Relaxed structures: Fd-3m Ge(100) on P4/nmm ThOSe(001)

1 cell of Ge(100) on 1 of ThOSe(001), with [01-1] along [100]; the film is strained by +0.7% and +0.7% in the plane and −0.6% along its normal. The learned potential PET-MAD placed the film on the substrate, for up to three pairs of terminations. DFT then relaxed up to 6 Å on each side of the interface, with the rest of the substrate held and the rest of the film rigid, and the same atoms of each slab alone.

The interface (Ge16H2O8Se8Th8), relaxed in r2SCAN+rVV10:
42
Lattice="4.0301 0 0 0 4.0301 0 0 0 64" pbc="T T F"
Se 2.012 0.003 6.887
Th 0 2.014 8.171
O 2.018 2.016 9.466
O 0.004 4.029 9.465
Th 2.015 0.001 10.788
Se 0 2.015 11.996
Se 2.015 0 13.938
Th 0 2.015 15.161
O 0 0 16.487
O 2.015 2.015 16.487
Th 2.015 0 17.814
Se 0 2.015 19.037
Se 2.015 0 20.979
Th 0 2.015 22.203
O 0 0 23.529
O 2.015 2.015 23.529
Th 2.015 0 24.855
Se 0 2.015 26.079
Se 2.015 0 28.021
Th 0 2.015 29.242
O 0 0 30.567
O 2.016 2.015 30.568
Th 2.013 4.029 31.878
Se 0.004 2.014 33.238
Ge 1.943 4.018 34.98
Ge 3.961 4.007 36.455
Ge 3.976 1.992 37.897
Ge 1.961 1.992 39.309
Ge 1.963 4.008 40.727
Ge 3.978 4.008 42.132
Ge 3.978 1.992 43.538
Ge 1.963 1.992 44.944
Ge 1.963 4.008 46.349
Ge 3.978 4.008 47.755
Ge 3.978 1.992 49.16
Ge 1.963 1.992 50.566
Ge 1.968 4.008 51.974
Ge 3.983 4.009 53.386
Ge 3.982 1.994 54.786
Ge 1.969 2.006 56.154
H 1.967 0.816 57.1
H 1.963 3.206 57.085

The strained slab of Fd-3m Ge(100) alone (Ge16H2), relaxed in r2SCAN+rVV10:
18
Lattice="4.0301 0 0 0 4.0301 0 0 0 35.84" pbc="T T F"
Ge 1.96 0.749 7.027
Ge 3.975 3.967 8.252
Ge 3.975 1.979 9.721
Ge 1.96 1.981 11.147
Ge 1.961 3.998 12.564
Ge 3.976 3.998 13.97
Ge 3.976 1.983 15.376
Ge 1.961 1.983 16.781
Ge 1.961 3.998 18.187
Ge 3.976 3.998 19.593
Ge 3.976 1.983 20.998
Ge 1.961 1.983 22.404
Ge 1.966 3.999 23.811
Ge 3.981 4 25.224
Ge 3.98 1.985 26.624
Ge 1.967 1.996 27.991
H 1.965 0.807 28.938
H 1.961 3.197 28.922
